Relaxed crystal structures

Ir2WO6 (P-31m), relaxed in r2SCAN+U:
{"group": "P-31m", "cell": {"a": 5.122, "c": 4.197}, "sites": [["W", "1a", 0, 0, 0], ["Ir", "2d", "1/3", "2/3", 0.5], ["O", "6k", 0.3234, 0, 0.2475]]}
